Relaxed structures from a DFT study of Si at the coincidence interface of Mo(110) with Ti(0001)

They can include metastable forms and reference structures, such as a clean host or a free molecule. Learned potentials proposed many of the starting structures, and made any amorphous part.

A periodic cell (Mo90SiTi56), relaxed in r2SCAN with the first 29 atoms held:
147
Lattice="0 7.7175 0 -13.6428 0 0 -0.4604 0.2847 22.5876" pbc="T T T"
Ti -8.291 3.054 19.287
Ti -9.329 5.986 19.28
Ti -10.351 1.197 19.369
Ti -13.25 1.734 19.386
Ti -2.464 1.994 19.376
Ti -5.329 2.305 19.384
Ti -11.328 4.028 19.397
Ti -0.557 4.403 19.378
Ti -3.414 4.654 19.372
Ti -6.286 5.035 19.383
Ti -12.299 6.763 19.404
Ti -1.513 7.059 19.379
Ti -4.371 7.33 19.373
Ti -7.268 7.846 19.357
Mo -0.627 0.633 21.62
Mo -8.83 0.688 21.631
Mo -3.367 0.73 21.611
Mo -9.736 3.237 21.642
Mo -1.538 3.235 21.611
Mo -4.283 3.332 21.618
Mo -13.357 5.752 21.632
Mo -2.453 5.841 21.608
Mo -7.922 5.859 21.638
Mo -5.194 5.923 21.632
Mo -11.559 0.61 21.684
Mo -6.092 0.772 21.662
Mo -12.452 3.169 21.651
Mo -7.003 3.317 21.664
Mo -10.648 5.784 21.671
Mo -2.006 1.692 1.232
Mo -0.187 4.248 1.239
Mo -2.916 4.272 1.231
Mo -3.825 6.848 1.24
Mo -1.097 6.828 1.234
Mo -12.921 1.674 1.252
Mo -10.177 1.663 1.286
Mo -7.467 1.705 1.297
Mo -4.736 1.708 1.251
Mo -11.091 4.235 1.269
Mo -8.369 4.262 1.304
Mo -5.648 4.286 1.26
Mo -12.009 6.813 1.263
Mo -9.27 6.817 1.301
Mo -6.56 6.859 1.277
Mo -11.113 0.398 3.485
Mo -8.372 0.401 3.492
Mo -5.637 0.404 3.487
Mo -2.921 0.406 3.476
Mo -0.202 0.396 3.475
Mo -12.024 2.967 3.478
Mo -9.289 2.977 3.492
Mo -6.547 2.974 3.493
Mo -3.827 2.981 3.479
Mo -1.112 2.972 3.471
Mo -12.933 5.537 3.477
Mo -10.203 5.547 3.49
Mo -7.457 5.545 3.494
Mo -2.016 5.547 3.472
Mo -4.734 5.552 3.481
Mo -12.947 1.681 5.706
Mo -10.206 1.684 5.709
Mo -7.467 1.691 5.716
Mo -4.744 1.692 5.727
Mo -2.023 1.683 5.721
Mo -11.121 4.253 5.711
Mo -8.38 4.26 5.714
Mo -5.65 4.264 5.724
Mo -2.93 4.26 5.721
Mo -0.212 4.256 5.71
Mo -12.036 6.828 5.708
Mo -9.292 6.833 5.712
Mo -6.559 6.836 5.722
Mo -3.836 6.834 5.724
Mo -1.118 6.829 5.714
Mo -11.127 0.392 7.916
Mo -8.384 0.418 7.912
Mo -12.043 2.95 7.903
Mo -9.297 2.974 7.92
Mo -1.121 2.956 7.943
Mo -12.948 5.532 7.928
Mo -10.213 5.543 7.9
Mo -7.477 5.558 7.936
Mo -5.665 0.417 7.956
Mo -2.935 0.395 7.957
Mo -0.201 0.371 7.952
Mo -6.582 2.998 7.963
Mo -3.85 2.977 7.959
Mo -2.027 5.537 7.952
Mo -4.757 5.554 7.957
Mo -12.945 1.619 10.133
Mo -10.209 1.67 10.121
Mo -11.136 4.203 10.074
Mo -0.218 4.22 10.143
Mo -9.291 6.869 10.088
Mo -4.769 1.723 10.163
Mo -2.036 1.664 10.158
Mo -7.502 1.754 10.164
Mo -8.44 4.318 10.161
Mo -5.687 4.311 10.17
Mo -2.946 4.26 10.162
Mo -11.992 6.754 10.164
Mo -3.858 6.844 10.167
Mo -1.118 6.789 10.162
Mo -6.589 6.885 10.156
Si -10.263 5.531 12.114
Ti -12.086 2.728 12.254
Ti -11.073 0.236 12.391
Ti -13.816 0.256 12.382
Ti -2.94 0.396 12.404
Ti -5.707 0.515 12.395
Ti -8.415 0.67 12.379
Ti -1.102 2.884 12.391
Ti -3.862 3.022 12.402
Ti -6.655 3.151 12.433
Ti -12.852 5.351 12.403
Ti -2.005 5.498 12.423
Ti -4.812 5.622 12.417
Ti -7.662 5.74 12.407
Ti -9.445 3.148 12.457
Ti -9.444 6.073 14.616
Ti -13.167 1.631 14.717
Ti -2.426 1.996 14.736
Ti -5.289 2.369 14.749
Ti -11.294 3.885 14.705
Ti -0.483 4.348 14.726
Ti -6.289 5.103 14.74
Ti -12.265 6.706 14.749
Ti -1.466 7.041 14.745
Ti -10.219 1.228 14.812
Ti -3.403 4.663 14.752
Ti -4.347 7.365 14.754
Ti -7.275 7.875 14.782
Ti -8.156 3.033 14.901
Ti -5.737 0.745 17.046
Ti -0.935 2.667 17.043
Ti -9.719 4.147 17.017
Ti -1.894 5.383 17.046
Ti -7.657 6.163 17.02
Ti -10.698 7.018 17.038
Ti -2.871 0.361 17.055
Ti -8.614 1.237 17.082
Ti -11.681 2.147 17.062
Ti -3.808 3.045 17.065
Ti -6.591 3.481 17.089
Ti -12.621 4.915 17.067
Ti -4.784 5.768 17.053
Ti -13.613 7.664 17.076

A periodic cell (Mo89SiTi56), relaxed in r2SCAN with the first 29 atoms held:
146
Lattice="0 7.7175 0 -13.6428 0 0 -0.4604 0.2847 22.5876" pbc="T T T"
Ti -8.291 3.054 19.287
Ti -9.329 5.986 19.28
Ti -10.351 1.197 19.369
Ti -13.25 1.734 19.386
Ti -2.464 1.994 19.376
Ti -5.329 2.305 19.384
Ti -11.328 4.028 19.397
Ti -0.557 4.403 19.378
Ti -3.414 4.654 19.372
Ti -6.286 5.035 19.383
Ti -12.299 6.763 19.404
Ti -1.513 7.059 19.379
Ti -4.371 7.33 19.373
Ti -7.268 7.846 19.357
Mo -0.627 0.633 21.62
Mo -8.83 0.688 21.631
Mo -3.367 0.73 21.611
Mo -9.736 3.237 21.642
Mo -1.538 3.235 21.611
Mo -4.283 3.332 21.618
Mo -13.357 5.752 21.632
Mo -2.453 5.841 21.608
Mo -7.922 5.859 21.638
Mo -5.194 5.923 21.632
Mo -11.559 0.61 21.684
Mo -6.092 0.772 21.662
Mo -12.452 3.169 21.651
Mo -7.003 3.317 21.664
Mo -10.648 5.784 21.671
Mo -1.997 1.69 1.236
Mo -0.178 4.247 1.242
Mo -2.909 4.271 1.232
Mo -3.816 6.847 1.244
Mo -1.089 6.826 1.237
Mo -12.913 1.672 1.25
Mo -10.169 1.663 1.288
Mo -7.458 1.705 1.296
Mo -4.728 1.707 1.253
Mo -11.084 4.234 1.27
Mo -8.363 4.263 1.307
Mo -5.64 4.286 1.262
Mo -12.001 6.812 1.265
Mo -9.263 6.819 1.302
Mo -6.552 6.858 1.28
Mo -11.1 0.397 3.492
Mo -8.361 0.402 3.501
Mo -5.623 0.403 3.491
Mo -2.906 0.403 3.479
Mo -0.184 0.392 3.48
Mo -12.008 2.964 3.489
Mo -9.273 2.977 3.495
Mo -6.533 2.975 3.496
Mo -3.809 2.978 3.485
Mo -1.094 2.966 3.474
Mo -12.917 5.533 3.481
Mo -10.189 5.546 3.497
Mo -7.444 5.546 3.496
Mo -1.997 5.544 3.482
Mo -4.717 5.55 3.486
Mo -12.92 1.683 5.717
Mo -10.188 1.685 5.714
Mo -7.448 1.688 5.718
Mo -4.717 1.69 5.726
Mo -1.983 1.672 5.739
Mo -0.186 4.247 5.714
Mo -11.099 4.254 5.71
Mo -8.371 4.262 5.731
Mo -5.629 4.266 5.728
Mo -2.903 4.251 5.725
Mo -12.014 6.828 5.711
Mo -9.273 6.827 5.715
Mo -6.539 6.836 5.726
Mo -3.808 6.831 5.724
Mo -1.095 6.82 5.715
Mo -11.078 0.386 7.919
Mo -8.372 0.427 7.922
Mo -11.993 2.943 7.933
Mo -9.285 2.982 7.909
Mo -6.544 2.994 7.943
Mo -12.923 5.494 7.916
Mo -10.213 5.561 7.941
Mo -7.464 5.572 7.937
Mo -13.791 0.351 7.974
Mo -5.631 0.412 7.953
Mo -2.903 0.393 7.963
Mo -1.081 2.948 7.969
Mo -3.81 2.97 7.967
Mo -1.999 5.52 7.959
Mo -4.723 5.554 7.963
Mo -12.885 1.581 10.133
Mo -7.452 1.761 10.113
Mo -11.084 4.225 10.148
Mo -8.362 4.293 10.121
Si -12.076 6.726 10.085
Mo -1.099 6.753 10.145
Mo -6.546 6.919 10.134
Mo -10.175 1.66 10.159
Mo -4.729 1.736 10.163
Mo -1.971 1.654 10.172
Mo -13.785 4.193 10.157
Mo -2.904 4.247 10.182
Mo -5.64 4.341 10.151
Mo -9.289 6.835 10.159
Mo -3.816 6.861 10.171
Ti -13.624 7.794 12.321
Ti -2.867 0.392 12.405
Ti -5.743 0.652 12.394
Ti -11.753 2.324 12.43
Ti -0.985 2.761 12.418
Ti -3.842 3.036 12.408
Ti -6.704 3.342 12.384
Ti -12.676 5.07 12.395
Ti -1.938 5.441 12.412
Ti -4.795 5.696 12.41
Ti -7.69 6.096 12.38
Ti -10.767 7.14 12.38
Ti -8.661 1.203 12.453
Ti -9.678 4.128 12.509
Ti -7.3 0.268 14.71
Ti -10.367 1.09 14.718
Ti -13.246 1.584 14.731
Ti -2.476 2.021 14.742
Ti -5.371 2.461 14.705
Ti -8.291 3.102 14.721
Ti -0.532 4.325 14.724
Ti -3.434 4.719 14.732
Ti -6.366 5.205 14.692
Ti -9.343 6.015 14.714
Ti -12.283 6.588 14.726
Ti -1.485 7.041 14.713
Ti -4.389 7.442 14.718
Ti -11.355 3.846 14.754
Ti -2.873 0.36 17.046
Ti -5.743 0.786 17.042
Ti -6.676 3.508 17.04
Ti -9.69 4.155 17.046
Ti -1.91 5.384 17.044
Ti -4.804 5.781 17.042
Ti -7.643 6.244 17.044
Ti -8.661 1.294 17.055
Ti -11.669 2.121 17.086
Ti -0.942 2.668 17.054
Ti -3.844 3.065 17.054
Ti -12.638 4.906 17.086
Ti -10.71 7.025 17.057
Ti -13.622 7.644 17.059

A periodic cell (Mo89SiTi56), relaxed in r2SCAN with the first 29 atoms held:
146
Lattice="0 7.7175 0 -13.6428 0 0 -0.4604 0.2847 22.5876" pbc="T T T"
Ti -8.291 3.054 19.287
Ti -9.329 5.986 19.28
Ti -10.351 1.197 19.369
Ti -13.25 1.734 19.386
Ti -2.464 1.994 19.376
Ti -5.329 2.305 19.384
Ti -11.328 4.028 19.397
Ti -0.557 4.403 19.378
Ti -3.414 4.654 19.372
Ti -6.286 5.035 19.383
Ti -12.299 6.763 19.404
Ti -1.513 7.059 19.379
Ti -4.371 7.33 19.373
Ti -7.268 7.846 19.357
Mo -0.627 0.633 21.62
Mo -8.83 0.688 21.631
Mo -3.367 0.73 21.611
Mo -9.736 3.237 21.642
Mo -1.538 3.235 21.611
Mo -4.283 3.332 21.618
Mo -13.357 5.752 21.632
Mo -2.453 5.841 21.608
Mo -7.922 5.859 21.638
Mo -5.194 5.923 21.632
Mo -11.559 0.61 21.684
Mo -6.092 0.772 21.662
Mo -12.452 3.169 21.651
Mo -7.003 3.317 21.664
Mo -10.648 5.784 21.671
Mo -1.995 1.69 1.236
Mo -0.176 4.246 1.243
Mo -2.903 4.27 1.231
Mo -3.814 6.846 1.244
Mo -1.085 6.825 1.237
Mo -12.909 1.672 1.256
Mo -10.166 1.661 1.286
Mo -7.456 1.704 1.298
Mo -4.724 1.706 1.252
Mo -11.08 4.232 1.272
Mo -8.359 4.261 1.304
Mo -5.638 4.285 1.261
Mo -12 6.811 1.263
Mo -9.26 6.816 1.304
Mo -6.55 6.859 1.274
Mo -11.091 0.394 3.496
Mo -8.353 0.398 3.496
Mo -5.617 0.402 3.49
Mo -2.895 0.404 3.478
Mo -0.178 0.391 3.481
Mo -12.002 2.962 3.485
Mo -9.269 2.973 3.499
Mo -6.525 2.973 3.493
Mo -3.805 2.979 3.485
Mo -1.085 2.969 3.479
Mo -12.909 5.531 3.484
Mo -10.186 5.542 3.493
Mo -7.437 5.542 3.5
Mo -1.993 5.545 3.48
Mo -4.709 5.552 3.479
Mo -12.91 1.68 5.72
Mo -10.178 1.68 5.715
Mo -7.436 1.684 5.712
Mo -4.705 1.689 5.717
Mo -1.988 1.677 5.724
Mo -11.077 4.246 5.733
Mo -0.174 4.247 5.723
Mo -8.351 4.256 5.708
Mo -5.617 4.265 5.72
Mo -2.893 4.257 5.723
Mo -12.003 6.824 5.718
Mo -9.262 6.822 5.713
Mo -6.528 6.829 5.721
Mo -3.814 6.836 5.738
Mo -1.081 6.819 5.723
Mo -11.079 0.369 7.913
Mo -8.37 0.402 7.917
Mo -11.981 2.937 7.939
Mo -9.234 2.951 7.949
Mo -6.517 3.006 7.908
Mo -10.166 5.528 7.911
Mo -7.454 5.56 7.932
Mo -5.648 0.432 7.969
Mo -2.892 0.394 7.96
Mo -0.165 0.376 7.956
Mo -3.796 2.982 7.956
Mo -1.073 2.951 7.964
Mo -12.892 5.51 7.951
Mo -1.985 5.535 7.968
Mo -4.712 5.554 7.962
Mo -12.9 1.593 10.136
Mo -4.701 1.739 10.136
Si -7.369 1.766 10.065
Mo -8.35 4.277 10.137
Mo -5.663 4.298 10.146
Mo -11.992 6.758 10.128
Mo -9.258 6.856 10.148
Mo -6.552 6.907 10.12
Mo -1.987 1.638 10.175
Mo -10.149 1.67 10.159
Mo -13.803 4.162 10.158
Mo -11.067 4.226 10.153
Mo -2.898 4.25 10.178
Mo -3.83 6.838 10.167
Mo -1.075 6.764 10.168
Ti -5.809 0.653 12.303
Ti -8.659 1.233 12.336
Ti -2.931 0.375 12.409
Ti -11.743 2.293 12.428
Ti -0.997 2.766 12.417
Ti -3.861 3.032 12.402
Ti -6.738 3.345 12.362
Ti -12.728 5.077 12.412
Ti -1.958 5.439 12.409
Ti -4.819 5.7 12.405
Ti -7.686 6.069 12.379
Ti -13.681 7.797 12.404
Ti -9.746 4.204 12.54
Ti -10.73 7.123 12.493
Ti -7.362 0.296 14.662
Ti -10.356 1.126 14.731
Ti -13.257 1.602 14.742
Ti -2.489 2.023 14.738
Ti -5.402 2.459 14.688
Ti -8.311 3.102 14.708
Ti -0.577 4.333 14.737
Ti -3.46 4.734 14.727
Ti -6.386 5.207 14.693
Ti -9.338 6.005 14.739
Ti -12.322 6.601 14.744
Ti -1.534 7.037 14.726
Ti -4.451 7.459 14.713
Ti -11.395 3.863 14.758
Ti -2.898 0.37 17.045
Ti -5.772 0.795 17.025
Ti -8.66 1.3 17.045
Ti -3.859 3.071 17.048
Ti -6.694 3.519 17.033
Ti -4.812 5.785 17.045
Ti -7.643 6.262 17.043
Ti -11.683 2.13 17.089
Ti -0.959 2.669 17.057
Ti -9.693 4.147 17.05
Ti -12.653 4.912 17.095
Ti -1.929 5.385 17.051
Ti -10.723 7.032 17.069
Ti -13.64 7.652 17.074

A periodic cell (Mo89SiTi56), relaxed in r2SCAN with the first 29 atoms held:
146
Lattice="0 7.7175 0 -13.6428 0 0 -0.4604 0.2847 22.5876" pbc="T T T"
Ti -8.291 3.054 19.287
Ti -9.329 5.986 19.28
Ti -10.351 1.197 19.369
Ti -13.25 1.734 19.386
Ti -2.464 1.994 19.376
Ti -5.329 2.305 19.384
Ti -11.328 4.028 19.397
Ti -0.557 4.403 19.378
Ti -3.414 4.654 19.372
Ti -6.286 5.035 19.383
Ti -12.299 6.763 19.404
Ti -1.513 7.059 19.379
Ti -4.371 7.33 19.373
Ti -7.268 7.846 19.357
Mo -0.627 0.633 21.62
Mo -8.83 0.688 21.631
Mo -3.367 0.73 21.611
Mo -9.736 3.237 21.642
Mo -1.538 3.235 21.611
Mo -4.283 3.332 21.618
Mo -13.357 5.752 21.632
Mo -2.453 5.841 21.608
Mo -7.922 5.859 21.638
Mo -5.194 5.923 21.632
Mo -11.559 0.61 21.684
Mo -6.092 0.772 21.662
Mo -12.452 3.169 21.651
Mo -7.003 3.317 21.664
Mo -10.648 5.784 21.671
Mo -1.995 1.696 1.234
Mo -2.907 4.277 1.236
Mo -0.175 4.253 1.243
Mo -1.088 6.833 1.238
Mo -3.813 6.854 1.239
Mo -12.912 1.679 1.251
Mo -10.166 1.67 1.288
Mo -7.457 1.715 1.295
Mo -4.726 1.713 1.255
Mo -11.081 4.24 1.27
Mo -8.359 4.27 1.307
Mo -5.638 4.293 1.261
Mo -11.998 6.819 1.266
Mo -9.26 6.825 1.301
Mo -6.55 6.866 1.279
Mo -11.098 0.409 3.488
Mo -8.354 0.415 3.501
Mo -5.617 0.419 3.486
Mo -2.902 0.418 3.482
Mo -0.179 0.404 3.481
Mo -12.002 2.978 3.489
Mo -9.271 2.989 3.498
Mo -6.527 2.987 3.496
Mo -3.805 2.994 3.481
Mo -1.089 2.982 3.479
Mo -12.914 5.547 3.481
Mo -10.184 5.56 3.498
Mo -7.438 5.56 3.496
Mo -4.714 5.565 3.489
Mo -1.994 5.559 3.478
Mo -12.916 1.702 5.715
Mo -10.178 1.7 5.713
Mo -7.441 1.706 5.72
Mo -4.725 1.716 5.742
Mo -1.992 1.699 5.724
Mo -11.094 4.276 5.715
Mo -8.35 4.278 5.711
Mo -5.619 4.286 5.72
Mo -2.899 4.273 5.725
Mo -0.179 4.273 5.72
Mo -11.993 6.841 5.73
Mo -9.266 6.85 5.708
Mo -1.085 6.84 5.723
Mo -6.53 6.861 5.721
Mo -3.804 6.854 5.726
Mo -11.079 0.408 7.908
Mo -8.371 0.447 7.928
Mo -11.994 2.967 7.919
Mo -9.284 3.004 7.915
Mo -12.897 5.538 7.944
Mo -10.147 5.548 7.944
Mo -7.433 5.611 7.908
Mo -5.628 0.443 7.963
Mo -2.899 0.421 7.971
Mo -0.167 0.396 7.952
Mo -6.563 3.039 7.967
Mo -3.806 2.999 7.962
Mo -1.079 2.979 7.96
Mo -4.71 5.588 7.957
Mo -1.986 5.554 7.968
Mo -12.907 1.633 10.124
Mo -7.469 1.811 10.117
Si -8.287 4.39 10.071
Mo -5.62 4.361 10.133
Mo -11.989 6.818 10.134
Mo -9.268 6.892 10.138
Mo -6.578 6.921 10.144
Mo -10.175 1.737 10.154
Mo -4.749 1.744 10.165
Mo -1.992 1.665 10.171
Mo -13.809 4.194 10.151
Mo -11.064 4.271 10.156
Mo -2.903 4.259 10.177
Mo -1.075 6.775 10.165
Mo -3.816 6.872 10.178
Ti -6.74 3.309 12.303
Ti -9.587 3.929 12.348
Ti -2.893 0.376 12.407
Ti -5.751 0.637 12.407
Ti -8.618 1.041 12.39
Ti -0.981 2.75 12.406
Ti -3.864 3.026 12.408
Ti -12.694 5.018 12.417
Ti -1.936 5.43 12.415
Ti -4.798 5.683 12.405
Ti -7.677 6.015 12.367
Ti -13.665 7.767 12.407
Ti -11.711 2.183 12.459
Ti -10.705 6.944 12.515
Ti -7.334 0.205 14.705
Ti -10.323 1.042 14.719
Ti -13.251 1.585 14.743
Ti -2.48 2 14.729
Ti -5.396 2.438 14.706
Ti -8.306 3.031 14.669
Ti -11.319 3.842 14.721
Ti -0.551 4.3 14.736
Ti -3.436 4.703 14.742
Ti -6.367 5.161 14.688
Ti -9.293 5.878 14.719
Ti -1.519 7.022 14.73
Ti -4.404 7.423 14.727
Ti -12.334 6.571 14.753
Ti -2.882 0.354 17.049
Ti -5.756 0.773 17.042
Ti -3.851 3.053 17.049
Ti -6.695 3.498 17.027
Ti -9.676 4.112 17.033
Ti -1.91 5.372 17.047
Ti -4.807 5.767 17.045
Ti -7.644 6.23 17.05
Ti -8.652 1.283 17.059
Ti -11.669 2.102 17.078
Ti -0.955 2.651 17.056
Ti -12.63 4.88 17.087
Ti -10.698 6.992 17.06
Ti -13.625 7.635 17.079

A periodic cell (Mo89SiTi56), relaxed in r2SCAN with the first 29 atoms held:
146
Lattice="0 7.7175 0 -13.6428 0 0 -0.4604 0.2847 22.5876" pbc="T T T"
Ti -8.291 3.054 19.287
Ti -9.329 5.986 19.28
Ti -10.351 1.197 19.369
Ti -13.25 1.734 19.386
Ti -2.464 1.994 19.376
Ti -5.329 2.305 19.384
Ti -11.328 4.028 19.397
Ti -0.557 4.403 19.378
Ti -3.414 4.654 19.372
Ti -6.286 5.035 19.383
Ti -12.299 6.763 19.404
Ti -1.513 7.059 19.379
Ti -4.371 7.33 19.373
Ti -7.268 7.846 19.357
Mo -0.627 0.633 21.62
Mo -8.83 0.688 21.631
Mo -3.367 0.73 21.611
Mo -9.736 3.237 21.642
Mo -1.538 3.235 21.611
Mo -4.283 3.332 21.618
Mo -13.357 5.752 21.632
Mo -2.453 5.841 21.608
Mo -7.922 5.859 21.638
Mo -5.194 5.923 21.632
Mo -11.559 0.61 21.684
Mo -6.092 0.772 21.662
Mo -12.452 3.169 21.651
Mo -7.003 3.317 21.664
Mo -10.648 5.784 21.671
Mo -2 1.699 1.234
Mo -2.91 4.28 1.236
Mo -0.18 4.255 1.238
Mo -1.09 6.835 1.237
Mo -3.82 6.857 1.239
Mo -12.914 1.681 1.253
Mo -10.169 1.674 1.286
Mo -7.461 1.716 1.301
Mo -4.728 1.716 1.255
Mo -11.083 4.244 1.272
Mo -8.361 4.273 1.304
Mo -5.643 4.296 1.262
Mo -12.002 6.823 1.263
Mo -9.265 6.828 1.304
Mo -6.552 6.868 1.281
Mo -11.102 0.415 3.492
Mo -8.362 0.421 3.498
Mo -5.627 0.419 3.493
Mo -2.907 0.42 3.484
Mo -0.188 0.409 3.477
Mo -12.011 2.983 3.485
Mo -9.279 2.995 3.502
Mo -6.535 2.991 3.498
Mo -3.817 2.996 3.481
Mo -1.097 2.986 3.477
Mo -12.921 5.553 3.485
Mo -10.19 5.566 3.493
Mo -7.448 5.564 3.499
Mo -4.719 5.566 3.488
Mo -2.004 5.56 3.473
Mo -12.928 1.709 5.708
Mo -10.19 1.709 5.715
Mo -7.454 1.715 5.724
Mo -4.722 1.715 5.727
Mo -2.007 1.703 5.715
Mo -11.106 4.285 5.713
Mo -8.364 4.285 5.717
Mo -5.633 4.291 5.729
Mo -2.895 4.273 5.738
Mo -0.19 4.282 5.716
Mo -1.099 6.846 5.715
Mo -12.015 6.853 5.706
Mo -9.288 6.86 5.731
Mo -6.544 6.864 5.729
Mo -3.815 6.852 5.726
Mo -11.127 0.445 7.944
Mo -0.196 0.386 7.914
Mo -8.385 0.46 7.934
Mo -11.993 2.992 7.919
Mo -9.288 3.029 7.916
Mo -6.549 3.02 7.949
Mo -12.91 5.552 7.938
Mo -10.2 5.584 7.91
Mo -7.467 5.602 7.944
Mo -5.639 0.444 7.96
Mo -2.915 0.413 7.959
Mo -3.819 3.003 7.961
Mo -1.064 2.961 7.977
Mo -4.727 5.579 7.966
Mo -1.998 5.558 7.969
Si -13.001 1.633 10.078
Mo -2.021 1.663 10.146
Mo -7.456 1.809 10.121
Mo -13.804 4.205 10.136
Mo -8.369 4.362 10.118
Mo -12.005 6.844 10.146
Mo -9.285 6.895 10.139
Mo -6.558 6.958 10.146
Mo -10.209 1.728 10.167
Mo -4.734 1.768 10.168
Mo -11.093 4.268 10.155
Mo -2.891 4.283 10.173
Mo -5.648 4.359 10.159
Mo -1.059 6.821 10.16
Mo -3.825 6.873 10.18
Ti -0.917 2.743 12.322
Ti -2.875 0.383 12.409
Ti -5.735 0.639 12.408
Ti -8.636 1.099 12.389
Ti -11.714 2.145 12.361
Ti -3.803 3.047 12.404
Ti -6.681 3.319 12.391
Ti -12.702 5.025 12.412
Ti -1.923 5.427 12.415
Ti -4.784 5.69 12.409
Ti -7.649 6.026 12.393
Ti -13.615 7.75 12.392
Ti -9.622 3.967 12.492
Ti -10.632 6.868 12.529
Ti -7.322 0.211 14.698
Ti -10.315 1.05 14.716
Ti -13.218 1.568 14.72
Ti -2.435 2.008 14.713
Ti -5.338 2.426 14.711
Ti -8.249 3.006 14.724
Ti -11.343 3.803 14.712
Ti -0.55 4.283 14.726
Ti -3.428 4.705 14.745
Ti -6.336 5.169 14.703
Ti -9.264 5.873 14.744
Ti -12.304 6.55 14.749
Ti -1.483 7.017 14.719
Ti -4.385 7.412 14.729
Ti -2.868 0.355 17.043
Ti -5.749 0.769 17.039
Ti -0.939 2.642 17.039
Ti -3.826 3.046 17.05
Ti -6.667 3.493 17.042
Ti -9.681 4.103 17.046
Ti -1.897 5.371 17.044
Ti -8.644 1.263 17.064
Ti -11.665 2.096 17.066
Ti -12.622 4.874 17.084
Ti -4.79 5.763 17.052
Ti -7.626 6.224 17.059
Ti -10.699 6.994 17.059
Ti -13.613 7.63 17.071

A periodic cell (Mo89SiTi56), relaxed in r2SCAN with the first 29 atoms held:
146
Lattice="0 7.7175 0 -13.6428 0 0 -0.4604 0.2847 22.5876" pbc="T T T"
Ti -8.291 3.054 19.287
Ti -9.329 5.986 19.28
Ti -10.351 1.197 19.369
Ti -13.25 1.734 19.386
Ti -2.464 1.994 19.376
Ti -5.329 2.305 19.384
Ti -11.328 4.028 19.397
Ti -0.557 4.403 19.378
Ti -3.414 4.654 19.372
Ti -6.286 5.035 19.383
Ti -12.299 6.763 19.404
Ti -1.513 7.059 19.379
Ti -4.371 7.33 19.373
Ti -7.268 7.846 19.357
Mo -0.627 0.633 21.62
Mo -8.83 0.688 21.631
Mo -3.367 0.73 21.611
Mo -9.736 3.237 21.642
Mo -1.538 3.235 21.611
Mo -4.283 3.332 21.618
Mo -13.357 5.752 21.632
Mo -2.453 5.841 21.608
Mo -7.922 5.859 21.638
Mo -5.194 5.923 21.632
Mo -11.559 0.61 21.684
Mo -6.092 0.772 21.662
Mo -12.452 3.169 21.651
Mo -7.003 3.317 21.664
Mo -10.648 5.784 21.671
Mo -1.997 1.682 1.232
Mo -0.177 4.238 1.242
Mo -2.905 4.262 1.237
Mo -3.816 6.839 1.242
Mo -1.087 6.818 1.239
Mo -12.912 1.663 1.254
Mo -10.169 1.653 1.285
Mo -7.459 1.696 1.298
Mo -4.725 1.698 1.253
Mo -11.083 4.223 1.272
Mo -8.362 4.254 1.305
Mo -5.64 4.276 1.261
Mo -12 6.802 1.262
Mo -9.263 6.808 1.304
Mo -6.55 6.848 1.275
Mo -11.097 0.379 3.495
Mo -8.355 0.385 3.493
Mo -5.622 0.388 3.49
Mo -2.898 0.386 3.482
Mo -0.183 0.374 3.477
Mo -12.006 2.945 3.484
Mo -9.273 2.958 3.499
Mo -6.529 2.958 3.492
Mo -3.807 2.963 3.483
Mo -1.088 2.952 3.483
Mo -12.915 5.517 3.483
Mo -10.188 5.528 3.496
Mo -7.443 5.528 3.498
Mo -4.713 5.535 3.485
Mo -1.997 5.528 3.478
Mo -12.918 1.65 5.715
Mo -10.184 1.656 5.711
Mo -7.455 1.666 5.73
Mo -4.714 1.667 5.725
Mo -1.991 1.652 5.726
Mo -11.1 4.23 5.713
Mo -8.356 4.231 5.713
Mo -5.624 4.24 5.725
Mo -2.897 4.233 5.724
Mo -0.183 4.222 5.716
Mo -12.007 6.803 5.719
Mo -9.271 6.804 5.711
Mo -6.533 6.81 5.72
Mo -3.804 6.808 5.724
Mo -1.073 6.79 5.739
Mo -11.078 0.335 7.926
Mo -8.37 0.382 7.908
Mo -5.623 0.386 7.943
Mo -12.008 2.888 7.916
Mo -9.299 2.961 7.936
Mo -6.543 2.966 7.937
Mo -10.166 5.499 7.918
Mo -7.455 5.543 7.927
Mo -0.164 0.34 7.97
Mo -2.895 0.363 7.969
Mo -3.808 2.949 7.965
Mo -1.084 2.913 7.959
Mo -12.878 5.461 7.971
Mo -4.716 5.524 7.957
Mo -1.988 5.503 7.964
Mo -10.167 1.607 10.145
Mo -7.438 1.696 10.1
Mo -13.82 4.129 10.142
Si -11.152 4.103 10.09
Mo -8.372 4.229 10.146
Mo -5.635 4.31 10.144
Mo -11.966 6.677 10.132
Mo -6.541 6.878 10.119
Mo -12.869 1.569 10.152
Mo -1.985 1.622 10.183
Mo -4.722 1.723 10.156
Mo -2.898 4.237 10.174
Mo -1.051 6.746 10.172
Mo -9.259 6.774 10.159
Mo -3.811 6.833 10.167
Ti -12.69 5.125 12.321
Ti -2.906 0.384 12.41
Ti -5.764 0.673 12.385
Ti -11.733 2.382 12.403
Ti -0.999 2.783 12.415
Ti -3.856 3.042 12.409
Ti -6.739 3.401 12.372
Ti -9.82 4.417 12.394
Ti -1.931 5.456 12.407
Ti -4.805 5.711 12.397
Ti -7.709 6.179 12.425
Ti -13.692 7.812 12.421
Ti -8.718 1.382 12.459
Ti -10.802 7.331 12.456
Ti -7.344 0.367 14.696
Ti -13.229 1.627 14.728
Ti -2.484 2.036 14.731
Ti -5.404 2.498 14.692
Ti -8.371 3.24 14.695
Ti -11.343 3.888 14.733
Ti -0.536 4.355 14.72
Ti -3.441 4.75 14.722
Ti -6.352 5.266 14.698
Ti -9.389 6.069 14.716
Ti -12.307 6.607 14.733
Ti -1.526 7.057 14.743
Ti -4.424 7.479 14.715
Ti -10.382 1.143 14.762
Ti -5.758 0.803 17.041
Ti -3.857 3.085 17.045
Ti -6.699 3.535 17.026
Ti -9.698 4.185 17.046
Ti -1.919 5.391 17.048
Ti -4.8 5.799 17.046
Ti -7.655 6.279 17.033
Ti -2.893 0.382 17.052
Ti -8.666 1.338 17.054
Ti -11.685 2.156 17.088
Ti -0.955 2.682 17.052
Ti -12.649 4.924 17.077
Ti -10.718 7.051 17.076
Ti -13.625 7.671 17.073
